Relaxed structures: CaLa on amorphous SiO2

The learned potential PET-MAD made the oxide and the electrode by melting and quenching. DFT then relaxed the atoms toward forces of 0.1 eV/Å.

A periodic stack of oxide and electrode (Ca15La15O68Si34), relaxed in r2SCAN:
132
Lattice="10.5 0 0 0 10.5 0 0 0 25.4133" pbc="T T T"
O 2.012 3.164 0.013
O 4.061 7.648 0.005
Si 2.467 7.334 0.211
O 9.095 9.071 0.267
O 8.704 3.223 0.38
O 2.067 5.757 0.363
O 6.7 7.782 0.439
Si 5.266 8.585 0.549
Si 3.187 2.483 0.86
O 6.783 1.495 1.031
Si 8.061 8.275 1.213
Si 8.158 2.206 1.533
O 1.965 8.246 1.461
O 2.467 1.324 1.714
O 9.288 1.09 1.934
O 3.886 3.538 1.873
O 8.879 7.16 2.043
O 4.92 8.905 2.11
O 7.443 9.183 2.412
O 7.778 3.015 2.912
Si 1.774 8.787 2.982
O 0.218 9.41 3.023
Si 9.99 0.386 3.235
Si 2.281 1.135 3.309
Si 6.066 8.887 3.255
Si 3.908 3.634 3.482
O 2.646 10.066 3.537
O 0.72 1.348 3.724
Si 8.941 7.056 3.676
O 3.106 4.966 3.904
O 2.317 7.577 3.931
O 5.435 3.784 3.989
O 7.952 5.781 4.012
O 3.207 2.258 4.053
O 10.417 6.52 4.113
O 5.784 7.558 4.125
Si 6.904 3.19 4.255
O 6.109 10.108 4.293
O 8.857 0.348 4.402
Si 2.772 6.266 4.781
O 8.552 8.155 4.788
Si 7.353 0.305 5.042
O 6.742 1.808 5.065
O 7.594 3.916 5.576
Si 7.885 5.524 5.599
O 4 6.684 5.772
Si 0.129 6.757 5.757
Si 5.507 7.503 5.781
O 1.609 5.921 5.889
O 6.582 6.213 6.298
O 9.314 5.729 6.397
O 7.496 10.492 6.613
Ca 9.311 9.098 6.817
Ca 7.312 2.338 7.44
Ca 2.461 7.56 7.605
Ca 5.785 9.688 7.938
Ca 5.928 6.055 8.58
Ca 2.426 1.201 8.753
Ca 9.773 5.411 8.813
La 9.498 0.769 10.389
Ca 3.058 4.967 10.717
La 0.518 8.488 10.902
La 5.641 1.791 11.024
La 3.907 8.758 11.125
La 7.589 8.536 11.258
La 7.098 4.642 11.604
La 2.068 1.503 12.345
La 10.196 3.908 12.305
La 8.261 1.019 13.537
La 5.511 6.775 13.674
La 4.101 3.693 14.068
La 1.973 6.589 14.089
La 8.973 6.917 14.051
La 0.566 10.023 14.176
Ca 4.821 10.293 14.354
La 7.409 3.611 15.224
Ca 0.709 3.108 15.753
Ca 7.829 10.022 16.903
Ca 4.259 1.929 17.349
Ca 5.097 6.091 17.382
Ca 2.685 8.995 17.386
Ca 10.215 7.175 17.727
O 3.384 0.249 18.525
O 1.144 8.442 18.983
O 7.954 0.141 19.192
Si 4.814 8.465 19.441
O 5.081 4.396 19.639
O 5.651 6.911 19.647
O 3.287 2.438 19.73
Si 8.543 9.005 19.663
O 5.882 1.977 19.837
O 5.737 9.854 19.778
Si 2.998 0.805 19.97
Si 6.722 0.597 20.166
Si 0.859 9.246 20.348
O 1.548 0.247 20.391
Si 4.693 2.972 20.38
Si 5.472 5.656 20.639
O 9.798 9.545 20.568
O 7.537 8.419 20.875
O 3.982 8.477 20.901
O 3.97 0.561 21.275
O 7.462 0.949 21.604
O 6.741 5.157 21.562
O 4.194 5.797 21.642
O 1.294 8.418 21.694
O 4.447 3.246 21.954
Si 4.228 9.623 22.02
Si 7.052 8.495 22.408
O 5.76 9.501 22.57
Si 4.089 4.625 22.775
Si 7.793 1.542 23.082
O 8.627 2.944 23.103
O 6.482 7.141 23.069
Si 6.701 5.556 23.176
O 8.405 8.788 23.221
Si 1.617 8.883 23.197
O 3.095 9.577 23.192
O 2.624 4.662 23.428
O 6.373 1.667 23.847
O 5.343 4.875 23.798
O 0.383 9.772 23.782
O 8.719 0.651 24.066
O 8.002 5.191 24.064
O 1.711 7.657 24.237
Si 9.322 9.67 24.189
O 0.058 4.48 24.339
Si 9.013 3.936 24.351
Si 1.644 4.567 24.733
Si 5.755 1.121 25.234
O 5.473 10.025 25.242
O 4.336 1.873 25.343

A periodic stack of oxide and electrode (Ca15La15O68Si34), relaxed in r2SCAN:
132
Lattice="10.5 0 0 0 10.5 0 0 0 26.2099" pbc="T T T"
O 3.865 0.255 0.002
O 1.364 5.796 0.158
O 2.827 3.619 0.554
O 5.471 8.716 0.632
Si 6.878 7.928 0.709
O 8.046 9.03 0.956
O 10.206 7.634 1.155
Si 4.457 9.83 1.163
Si 0.642 6.363 1.501
O 6.811 6.781 1.837
Si 9.397 8.885 1.828
O 3.172 9.069 1.792
O 10.198 10.304 1.839
O 1.845 1.431 1.877
Si 2.683 2.824 1.966
O 5.275 0.275 2.205
O 10.344 5.098 2.168
O 4.252 6.733 2.496
O 1.706 6.944 2.581
Si 0.471 0.965 2.661
O 10.195 2.415 2.82
O 4.083 2.559 2.759
Si 3.073 7.781 2.768
O 1.927 3.794 3.065
Si 5.785 6.553 3.098
Si 0.28 3.902 3.182
O 8.953 8.511 3.321
Si 4.953 1.306 3.397
O 5.798 5.162 3.821
O 0.793 0.339 4.122
O 6.206 2.025 4.102
O 6.009 7.835 4.093
O 3.146 8.387 4.262
O 4.031 0.494 4.465
O 10.462 4.314 4.698
Ca 4.067 4.358 4.748
Si 9.027 8.019 4.847
O 8.876 6.401 4.874
O 7.948 3.822 5.183
Si 3.64 9.599 5.211
O 10.465 8.585 5.382
Si 6.768 2.723 5.502
Si 9.154 4.891 5.477
Si 0.699 10.046 5.552
O 7.793 8.699 5.717
Si 6.199 7.892 5.752
O 4.917 9.094 6.106
O 2.281 9.904 6.09
O 5.562 3.564 6.231
O 7.127 1.567 6.55
O 10.455 0.342 6.709
O 9.272 5.059 7.057
Ca 6.858 5.381 7.372
Ca 8.317 10.403 7.358
Ca 1.517 0.652 8.33
La 5.413 2.23 8.378
Ca 4.522 8.396 8.415
La 10.402 4.474 9.037
Si 7.446 3.794 9.861
La 4.279 5.078 10.546
La 7.54 7.346 10.603
La 8.79 1.336 11.011
La 1.456 8.096 11.189
Ca 5.117 0.009 11.485
La 2.133 2.27 11.556
La 9.604 5.298 12.498
La 6.284 3.813 12.652
La 2.647 5.502 13.631
La 5.336 7.374 13.604
La 9.008 8.885 13.58
La 10.204 2.291 13.711
Ca 2.36 10.015 14.28
La 4.129 2.782 14.811
La 6.766 0.595 14.921
Ca 7.814 4.725 15.862
Ca 0.67 7.306 16.058
Ca 1.148 3.679 16.719
Ca 9.963 0.424 16.923
Ca 7.431 8.192 17.186
Ca 4.294 5.954 17.289
Ca 4.044 10.307 17.468
Ca 6.562 2.43 18.552
O 0.15 3.048 18.751
Si 7.336 5.74 19.241
O 3.778 5.703 19.384
O 8.257 4.228 19.55
O 4.658 0.835 19.743
O 0.42 0.494 19.919
Si 9.825 4.064 19.861
O 8.392 6.888 19.946
O 0.215 8.237 19.853
Si 0.683 2.093 20.038
O 0.062 5.486 20.138
O 2.252 2.415 20.154
O 4.775 3.39 20.28
Si 3.79 2.144 20.466
Si 4.668 5.081 20.509
O 6.231 5.533 20.481
Si 9.909 6.939 20.491
Si 0.277 9.593 20.772
O 10.233 2.974 21.043
Si 4.816 0.141 21.287
O 4.115 9.2 21.441
O 9.339 9.63 21.555
O 1.521 9.458 21.81
O 3.854 1.348 21.894
O 6.261 0.241 22.002
O 4.096 5.193 22.048
O 9.987 7.221 22.122
Si 2.883 8.91 22.503
Si 9.127 8.478 22.723
O 2.798 7.347 22.888
O 7.66 7.838 22.934
O 0.052 1.401 23.218
Si 3.813 6.134 23.322
Si 6.417 0.315 23.647
O 5.217 6.86 23.734
O 3.25 9.746 23.835
O 7.912 0.851 24.012
O 9.612 9.36 24.031
Si 6.5 7.776 24.072
Si 9.509 0.5 24.176
O 5.157 1.179 24.209
O 6.119 9.345 24.24
O 2.441 1.589 24.535
Si 0.88 1.997 24.548
O 3.144 5.231 24.53
Si 3.689 0.577 24.652
O 0.982 3.595 24.879
O 10.298 1.138 25.503
O 7.118 7.249 25.466
Si 2.103 4.566 25.606

A periodic stack of oxide and electrode (Ca15La15O68Si34), relaxed in r2SCAN:
132
Lattice="10.5 0 0 0 10.5 0 0 0 25.4949" pbc="T T T"
Si 1.289 8.936 0.22
O 1.226 4.936 0.451
Si 0.094 6.11 0.555
O 0.873 7.5 0.776
O 3.697 4.011 0.916
Si 3.906 2.388 0.961
O 5.779 7.838 1.036
Si 1.189 1.086 1.389
O 1.395 9.975 1.451
O 2.599 1.785 1.701
O 5.241 1.882 1.704
O 9.502 6.022 1.738
O 6.608 10.074 2.176
O 0.015 1.54 2.393
Si 6.287 8.494 2.432
Si 5.997 0.957 2.805
O 7.652 7.691 2.862
Si 8.779 6.539 3.096
O 7.163 1.804 3.52
O 5.084 8.428 3.533
O 8.088 5.217 3.749
O 4.957 0.502 3.958
Si 10.449 1.895 3.966
O 10.075 3.462 4.126
O 9.921 7.049 4.149
O 1.382 1.471 4.551
Si 4.538 9.561 4.611
O 9.293 1.09 4.802
Si 8.847 4.27 4.823
O 2.921 9.771 4.814
Si 7.655 1.576 5.111
O 7.834 3.231 5.545
O 3.725 4.245 5.52
O 1.411 5.855 5.536
Si 2.167 0.5 5.592
Si 10.414 6.521 5.634
O 9.448 5.227 5.988
O 5.218 9.277 6.035
O 3.329 1.506 6.223
Si 2.673 5.255 6.349
Si 3.659 3.048 6.673
O 10.184 7.649 6.733
La 9.339 9.892 6.742
O 1.157 10.471 6.714
O 3.468 6.441 7.073
Ca 5.612 0.572 7.35
O 2.339 3.892 7.352
O 4.949 2.872 7.616
La 5.492 7.487 7.652
Ca 7.211 3.709 7.876
Si 2.752 7.302 8.782
Ca 0.759 3.435 8.946
Ca 1.596 10.124 8.948
Ca 9.919 6.917 8.981
Ca 4.425 2.477 10.044
La 7.368 9.384 10.424
La 8.752 1.579 10.52
La 4.281 8.935 10.833
Ca 2.546 5.658 11.16
La 6.506 5.822 11.175
La 1.321 1.442 12.299
La 0.204 8.575 12.573
Ca 9.771 4.794 12.703
La 6.554 2.142 12.772
La 6.544 8.068 13.725
La 3.852 10.465 13.695
La 3.096 3.494 13.975
La 8.709 10.351 14.348
La 3.124 7.073 14.45
La 6.07 5.101 15.134
Ca 9.783 2.894 15.918
Ca 9.592 6.754 16.044
Ca 1.41 10.214 16.23
Ca 5.483 1.735 16.377
O 9.679 0.554 16.577
Ca 5.49 8.422 17.232
Ca 3.096 4.796 17.458
Si 9.551 0.578 18.172
O 10.092 2.155 18.418
Ca 6.906 4.418 18.608
O 0.146 9.918 18.683
O 8.197 0.411 19
Si 6.591 0.969 19.11
O 0.207 7.165 19.083
O 0.83 4.445 19.215
O 5.779 9.925 19.334
Si 10.48 3.09 19.662
Si 0.16 8.683 19.758
Si 0.796 5.912 19.965
O 2.328 6.309 20.342
O 9.181 3.642 20.53
O 4.13 8.236 20.546
O 9.285 8.76 20.562
O 6.538 1.59 20.715
O 0.847 2.151 20.653
O 1.493 8.758 20.697
Si 5.392 9.228 20.755
Si 2.702 7.724 21.089
O 6.686 8.35 21.221
O 10.436 5.743 21.331
Si 8.197 8.658 21.73
O 4.969 10.373 21.832
Si 9.603 4.464 21.91
Si 5.69 1.333 22.068
Si 0.812 2.107 22.276
O 4.673 2.558 22.41
O 8.166 10.054 22.512
O 0.099 3.5 22.747
O 2.751 7.47 22.681
O 2.285 1.857 22.814
O 8.364 4.966 22.81
O 8.682 7.531 22.753
O 10.466 0.878 22.86
O 6.501 1.208 23.476
Si 3.5 2.616 23.529
Si 8.472 6.307 23.755
Si 7.548 0.074 23.912
O 2.933 4.083 23.928
O 4.984 7.901 23.978
Si 3.411 7.63 24.149
Si 10.261 0.52 24.421
O 9.791 6.105 24.649
O 7.173 6.613 24.661
O 6.997 9.31 24.741
O 0.152 9.468 24.68
O 8.711 0.756 24.796
O 3.947 1.883 24.905
O 2.7 8.853 24.928
Si 6.242 7.91 24.988
O 3.265 6.329 25.085
O 0.694 1.449 25.371
Si 2.756 4.836 25.367

A periodic stack of oxide and electrode (Ca15La15O68Si34), relaxed in r2SCAN:
132
Lattice="10.5 0 0 0 10.5 0 0 0 24.7565" pbc="T T T"
Si 1.76 2.604 0.133
Si 7.78 4.264 0.218
O 6.39 5.079 0.204
O 4.047 9.026 0.327
O 9.059 5.117 0.729
O 8.379 9.433 0.656
Si 4.956 5.556 0.784
O 0.434 3.18 0.888
O 2.993 2.447 1.149
O 7.677 3.016 1.263
Si 10.352 4.551 1.522
O 1.03 5.659 1.479
O 5.065 6.963 1.562
O 10.422 8.07 1.739
Si 4.046 8.206 1.756
O 4.442 4.483 1.863
O 2.545 7.681 2.038
Si 9.263 9.189 1.976
O 5.44 2.064 2.152
Si 4.085 2.954 2.215
Si 1.082 7.085 2.246
O 10.01 0.067 2.404
Si 6.911 2.548 2.607
O 8.17 8.671 3.025
O 4.527 9.048 3.026
O 9.924 4.441 3.099
O 7.713 1.349 3.384
O 1.169 1.891 3.464
Si 0.49 0.428 3.652
O 3.558 2.886 3.733
O 6.759 3.753 3.728
O 0.763 6.662 3.834
O 1.456 9.766 4.035
Si 0.241 5.148 4.316
Si 2.122 2.753 4.464
Si 7.905 8.149 4.521
O 1.557 4.278 4.591
O 7.96 6.534 4.646
Si 4.872 9.156 4.607
Si 8.42 1.269 4.846
O 5.023 0.276 4.868
O 9.932 0.752 4.94
O 6.368 8.558 4.922
Si 7.031 3.576 5.321
O 8.448 2.776 5.447
Ca 1.095 8.342 5.545
O 9.079 8.672 5.492
O 9.923 5.319 5.702
O 3.821 8.551 5.67
O 7.456 0.466 5.913
O 2.231 2.164 5.949
O 5.846 2.584 5.921
Si 5.872 0.922 6.059
Si 8.454 6.033 6.165
O 7.194 4.833 6.308
Ca 0.45 1.49 7.183
Ca 3.827 2.775 7.379
O 5.255 0.616 7.504
Ca 8.5 9.03 7.568
La 3.94 8.853 7.991
Si 0.998 9.258 8.414
Ca 6.738 5.315 8.7
Ca 0.001 6.261 8.83
Ca 6.536 1.335 9.382
La 3.158 4.938 10.34
Ca 2.488 1.218 10.438
La 9.783 3.058 10.668
La 9.784 10.437 10.737
La 1.782 8.2 11.357
La 5.168 7.16 11.65
La 8.32 7.938 11.71
La 5.116 3.37 12.024
La 5.297 10.265 12.258
La 7.96 4.826 12.399
La 8.068 1.222 13.051
La 1.297 4.9 13.11
Ca 1.497 1.077 13.999
La 0.015 7.793 14.456
La 3.531 7.894 14.529
La 7.012 8.104 14.545
Ca 5.197 4.629 15.31
Ca 5.163 0.863 15.822
Ca 8.713 4.275 15.987
Ca 2.025 5.05 16.949
O 6.69 5.16 17.012
Ca 5.502 7.207 17.737
Si 4.249 2.843 17.803
Ca 2.215 10.039 17.821
O 8.129 3.539 18.408
O 2.686 3.413 18.46
Si 6.737 4.459 18.467
O 5.418 3.637 18.854
O 0.153 3.531 19.156
O 1.352 1.178 19.254
O 0.564 9.36 19.305
O 9.342 1.293 19.489
Si 1.593 2.772 19.47
Si 9.178 2.89 19.498
O 6.903 5.778 19.485
O 9.017 7.371 19.684
Si 0.041 0.347 20.164
Si 10.127 8.403 20.293
Si 7.779 6.696 20.517
O 8.601 3.348 20.93
O 9.475 9.724 20.948
O 1.993 3.125 20.987
O 6.819 7.904 21.045
O 0.506 7.552 21.365
O 0.692 0.901 21.599
O 8.332 5.815 21.746
O 2.572 5.395 21.996
Si 8.929 4.353 22.147
Si 1.626 4.099 22.203
O 0.037 4.435 22.287
Si 6.452 8.771 22.375
O 5.05 9.655 22.432
O 3.47 7.7 22.769
O 7.587 9.755 22.877
Si 0.574 7.934 22.954
Si 0.73 0.347 23.113
O 1.344 9.35 23.126
Si 2.832 6.325 23.286
O 8.165 3.813 23.463
O 9.57 8.14 23.504
O 5.953 7.783 23.599
Si 4.509 8.607 23.59
O 9.743 0.334 23.727
O 2.09 3.592 23.659
O 1.345 6.783 23.791
Si 8.813 9.538 23.873
O 1.59 1.181 24.176
O 3.823 5.691 24.384

A periodic stack of oxide and electrode (Ca15La15O68Si34), relaxed in r2SCAN:
132
Lattice="10.5 0 0 0 10.5 0 0 0 25.5795" pbc="T T T"
Si 1.292 0.315 0.092
Si 1.339 5.857 0.399
O 1.994 1.711 0.624
Si 0.978 2.981 0.847
O 8.083 9.523 0.886
O 5.626 7.877 1.055
O 1.496 9.683 1.235
O 1.348 4.485 1.288
Si 6.108 4.891 1.375
O 1.12 7.074 1.449
O 7.46 5.829 1.706
O 4.748 5.646 1.853
O 10.415 2.454 1.971
Si 1.799 8.364 2.141
Si 4.777 7.238 2.274
O 3.345 7.964 2.341
O 6.576 3.802 2.531
Si 8.182 9.6 2.498
O 9.658 10.195 2.865
O 7.018 0.098 3.013
Si 7.732 4.873 3.022
O 9.218 4.362 3.242
Si 10.084 3.029 3.442
O 8.017 8.21 3.36
O 1.169 8.743 3.604
O 5.519 7.433 3.691
Si 0.385 10.128 3.925
O 1.408 0.892 3.999
O 0.948 3.43 4.221
O 7.345 5.717 4.343
Si 7.012 7.356 4.342
O 9.249 2.003 4.386
O 3.476 2.522 4.402
Si 6.422 0.46 4.479
O 6.048 2.036 4.546
Si 1.943 2.249 4.794
O 5.16 10.047 4.863
Si 4.767 2.493 5.421
O 10.165 10.193 5.43
O 7.636 0.272 5.577
Si 9.073 0.984 5.654
O 7.189 7.601 5.907
Si 4.151 10.121 6.249
O 4.919 3.829 6.279
O 1.742 2.292 6.397
O 4.491 1.312 6.564
Ca 6.394 5.413 6.823
O 9.466 1.69 7.03
Ca 9.111 7.849 7.012
Ca 0.115 3.787 7.248
Ca 1.071 0.344 7.396
O 4.97 9.181 7.352
Ca 3.053 7.929 7.984
Ca 3.605 2.892 8.061
Ca 8.37 1.708 9.106
La 6.156 8.964 9.22
Si 2.88 10.434 9.634
Ca 10.412 8.945 10.476
La 8.777 5.25 10.625
La 1.812 5.266 10.709
Ca 4.966 1.55 11.143
La 1.249 2.045 11.112
La 5.284 5.396 11.152
Ca 3.511 8.589 11.761
La 7.854 0.663 13.115
La 7.563 7.837 13.066
La 7.425 3.692 13.623
La 0.31 6.698 13.617
La 3.427 3.405 13.731
La 0.203 3.313 13.924
La 1.183 10.035 14.119
La 5.203 0.007 14.578
Ca 3.964 6.648 14.704
La 8.912 0.309 15.768
Si 9.126 3.318 16.538
La 1.802 2.266 16.555
Ca 7.119 7.063 16.82
Ca 6.05 3.612 17.018
Ca 0.398 5.743 17.216
Ca 2.732 8.747 17.498
O 9.342 4.292 18.222
O 6.938 5.358 18.267
O 2.134 6.706 18.288
O 2.162 2.305 18.716
Si 8.17 4.892 19.2
Si 2.377 6.562 19.861
O 8.886 6.173 19.963
Si 2.039 1.621 20.13
O 2.997 0.254 20.192
O 10.019 8.536 20.201
O 0.529 0.89 20.302
O 7.584 3.842 20.34
O 3.305 5.277 20.269
O 3.03 8.06 20.269
O 0.962 6.357 20.634
Si 9.984 7 20.824
Si 10.449 9.97 20.916
Si 2.782 9.438 21.116
O 2.538 2.794 21.229
O 5.079 3.49 21.238
Si 3.556 4.095 21.382
Si 6.67 3.268 21.557
O 9.036 10.325 21.605
O 1.264 9.446 21.734
O 7.102 1.695 21.841
O 9.652 6.841 22.405
O 3.723 9.593 22.416
Si 8.33 0.903 22.563
O 3.392 4.942 22.799
O 6.961 4.03 22.945
O 9.498 1.961 22.99
O 2.577 7.551 23.461
Si 3.027 9.104 23.8
Si 3.412 6.18 23.854
O 7.975 0.131 23.962
Si 9.485 6.701 24.015
O 4.924 6.679 24.212
O 1.913 10.157 24.325
Si 7.473 4.267 24.445
O 8.288 5.667 24.388
O 6.716 8.512 24.392
O 9.257 8.231 24.528
Si 9.669 2.179 24.58
O 0.265 6.087 24.793
O 0.341 3.221 24.946
O 4.156 9.08 24.946
Si 8.057 9.266 24.867
O 8.3 2.969 25.026
Si 5.364 8.008 25.05
O 10.241 0.779 25.296
O 2.781 5.743 25.268
O 6.172 4.399 25.431

A periodic stack of oxide and electrode (Ca15La15O68Si34), relaxed in r2SCAN:
132
Lattice="10.5 0 0 0 10.5 0 0 0 23.9968" pbc="T T T"
O 0.201 8.327 0.015
Si 3.81 6.298 0.06
O 7.823 0.103 0.311
O 5.302 10.014 0.33
O 2.981 4.936 0.4
Si 6.691 5.32 0.456
O 9.227 3.405 0.579
O 5.332 6.167 0.557
Si 3.933 0.36 0.663
O 3.167 7.496 0.907
O 0.597 5.895 0.991
O 1.147 3.253 1.345
Si 0.195 7.428 1.339
O 4.051 1.79 1.429
Si 1.704 4.78 1.385
O 2.994 9.978 1.638
Si 8.246 0.657 1.768
O 9.81 1.139 1.752
Si 10.138 2.76 1.776
O 7.457 5.34 1.914
O 9.221 7.388 1.978
Si 2.771 8.453 2.116
O 7.394 1.974 2.165
O 1.188 8.173 2.408
Si 4.325 2.454 2.849
O 5.494 3.613 2.807
Si 8.077 6.569 2.757
O 2.114 5.144 2.914
O 7.881 10.098 2.946
O 6.877 7.64 3.007
O 9.87 3.315 3.266
Si 6.575 2.51 3.443
O 3.623 8.163 3.446
O 5.286 1.452 3.759
O 3.093 2.897 3.778
Si 7.13 8.996 3.847
Si 2.418 4.322 4.263
O 8.672 6.206 4.258
O 5.73 9.392 4.561
O 7.324 2.758 4.797
Si 4.121 8.973 4.767
Si 10.269 2.76 4.853
O 3.171 10.248 5.018
O 1.132 3.854 5.132
O 8.173 8.665 5.071
O 3.309 5.276 5.211
Ca 0.895 10.071 5.2
Si 9.12 7.338 5.465
O 0.167 7.748 5.551
Ca 4.381 1.457 6.016
Ca 7.583 4.659 5.972
O 4.135 8.006 6.056
Si 4.273 4.705 6.601
La 8.373 1.444 6.734
O 8.387 6.719 6.77
La 2.202 7.078 7.015
Ca 6.228 7.999 7.002
Ca 1.311 3.446 7.472
La 5.431 3.761 8.903
La 8.885 6.046 9.189
Ca 2.181 0.163 9.277
La 8.855 2.779 9.648
La 9.127 9.522 9.58
La 6.082 0.453 9.755
Ca 4.876 7.276 10.376
Ca 2.263 3.814 11.104
La 0.88 7.362 11.095
La 7.845 5.386 12.509
Ca 10.05 1.436 12.607
La 6.211 2.514 12.672
Ca 7.348 9.03 12.671
Ca 3.341 10.206 12.838
La 3.893 6.323 13.755
La 0.277 5.285 14.053
Ca -0.001 8.808 14.656
La 6.355 6.498 15.673
Ca 8.514 2.657 15.769
La 5.92 10.367 15.763
Ca 3.144 3.631 16.471
O 7.198 1.225 17.093
La 2.975 7.215 17.336
Si 6.043 8.391 17.99
O 9.38 1.955 18.053
O 2.388 5.024 18.178
Ca 9.242 7.873 18.342
Si 7.764 1.722 18.509
O 1.788 1.808 18.726
O 7.073 7.071 18.681
O 4.398 2.818 18.811
O 7.081 3.192 18.78
Si 0.175 2.225 19.044
O 0.223 3.825 19.189
O 5.501 5.154 19.379
O 5.98 9.369 19.375
Si 5.698 3.562 19.54
Si 1.597 4.654 19.541
Si 3.087 2.288 19.68
O 7.426 0.941 19.865
O 8.576 9.099 19.927
Si 6.476 6.305 19.985
O 3.115 7.49 19.993
Si 1.388 7.507 20.073
O 10.159 1.415 20.323
Si 7.249 9.859 20.305
O 2.5 3.594 20.443
O 1.136 5.898 20.43
O 3.77 1.175 20.625
O 7.716 5.674 20.824
O 5.599 7.252 20.952
O 5.747 3.314 21.141
Si 4.078 7.693 21.295
O 1.614 0.281 21.414
O 1.182 8.205 21.567
Si 0.151 0.834 21.738
O 3.92 9.255 21.71
Si 3.168 0.18 21.762
O 6.849 9.815 21.928
O 9.293 7.396 21.996
Si 8.631 5.957 22.142
O 8.084 2.735 22.258
O 9.694 4.737 22.34
O 9.854 10.048 22.293
Si 10.365 8.507 22.441
Si 6.5 2.907 22.509
O 3.665 6.698 22.506
O 0.073 2.127 22.727
O 5.924 1.495 22.975
Si 9.437 3.262 22.97
Si 6.516 0.037 23.334
O 3.227 0.724 23.27
O 7.703 6.068 23.453
O 6.288 3.916 23.759

A periodic stack of oxide and electrode (Ca15La15O68Si34), relaxed in r2SCAN:
132
Lattice="10.5 0 0 0 10.5 0 0 0 25.841" pbc="T T T"
O 7.407 7.087 0.043
O 2.679 6.78 0.236
O 5.905 4.854 0.477
Si 3.789 7.899 0.625
Si 5.545 3.321 0.848
O 9.67 3.303 0.849
O 6.987 2.574 1
Si 0.563 4.144 1.02
Si 6.416 6.279 1.049
O 5.112 7.207 1.231
O 1.869 3.243 1.348
O 7.985 9.363 1.287
Si 8.447 2.672 1.729
O 3.312 8.924 1.768
O 2.976 0.995 1.993
O 8.904 1.187 2.143
O 4.508 3.216 2.109
O 0.323 5.184 2.23
Si 2.999 2.584 2.301
O 7.231 6.006 2.424
Si 8.535 10.174 2.558
Si 3.092 10.114 2.824
O 8.212 3.586 3.044
O 9.831 9.388 3.058
Si 7.816 5.05 3.6
Si 0.253 5.759 3.736
O 0.763 7.286 3.683
O 1.795 9.748 3.698
O 2.591 2.807 3.847
O 7.452 10.227 3.764
O 4.274 10.357 3.921
Si 0.504 8.841 4.004
O 9.183 5.688 4.221
O 5.05 6.996 4.35
O 6.599 4.841 4.677
O 1.266 4.936 4.693
Si 2.437 3.866 5.056
Si 5.211 5.543 5.128
O 3.905 4.623 5.165
Si 7.311 10.106 5.37
Si 4.41 10.491 5.529
O 0.115 8.964 5.558
Si 5.434 7.838 5.721
O 6.901 8.542 5.703
O 5.981 0.474 5.838
O 8.64 0.074 6.141
O 4.315 8.942 6.107
O 3.492 1.002 6.345
O 2.034 3.15 6.443
O 0.754 0.812 6.537
O 5.453 6.4 6.58
Si 10.159 10.123 6.636
Si 2.063 1.579 7.338
Ca 5.364 1.775 8.008
O 10.115 9.352 8.048
Ca 8.915 7.299 8.388
Ca 1.671 4.468 8.496
Ca 1.942 8.546 8.472
Ca 5.225 5.788 8.834
La 8.911 3.415 10.282
Ca 9.707 10.138 10.293
La 2.454 1.597 10.626
Ca 5.915 9.609 10.822
La 5.654 2.98 11.36
La 10.356 6.176 11.396
La 6.947 6.104 11.802
La 2.542 8.687 11.949
La 3.235 5.369 11.999
La 8.192 1.371 13.407
La 1.023 3.226 13.622
La 8.512 8.534 13.624
La 0.678 0.182 14.108
La 4.047 1.165 14.078
La 8.74 4.958 14.061
Ca 5.022 7.632 14.624
La 1.206 6.777 14.76
La 5.551 3.927 15.439
Ca 6.58 10.469 16.508
Ca 9.047 2.673 16.739
Ca 2.233 3.236 17.035
Ca 8.198 6.761 17.02
Ca 2.856 9.859 17.208
Ca 4.044 6.587 18.306
O 2.174 7.991 18.362
O 10.107 6.882 18.499
Ca 5.494 2.538 19.143
O 1.492 2.104 19.169
O 0.36 4.386 19.245
Si 0.854 7.826 19.205
Si 10.284 5.802 19.743
O 0.109 9.115 19.823
Si 2.439 0.814 19.914
Si 0.606 3.044 20.131
O 9.627 2.505 20.398
O 0.976 6.686 20.433
O 8.945 5.638 20.606
O 3.484 1.91 20.802
O 7.093 2.322 20.981
O 1.279 0.473 21.188
Si 0.041 9.93 21.221
O 9.056 0.144 21.273
Si 8.624 1.681 21.327
O 4.064 6.958 21.369
O 1.365 3.353 21.532
O 6.869 7.042 21.509
O 3.763 4.388 21.732
Si 2.917 3.004 21.867
Si 8.093 6.048 21.915
Si 5.449 7.343 22.213
Si 7.139 3.114 22.484
O 7.451 4.685 22.501
Si 3.72 5.784 22.529
O 0.058 8.955 22.513
O 5.398 8.839 22.774
O 8.494 2.264 22.871
O 9.053 6.79 22.972
O 5.792 2.809 23.26
O 3.153 2.505 23.389
O 5.093 6.198 23.358
O 2.473 5.831 23.537
Si 9.936 7.982 23.641
O 4.703 0.505 23.977
Si 4.572 2.09 24.042
Si 5.171 9.505 24.234
O 0.64 7.368 24.507
O 9.021 8.801 24.695
Si 1.689 6.227 24.912
O 6.554 9.488 25.034
O 4.064 8.705 25.086
O 4.663 2.621 25.543
O 0.894 4.943 25.492
Si 7.767 8.668 25.697
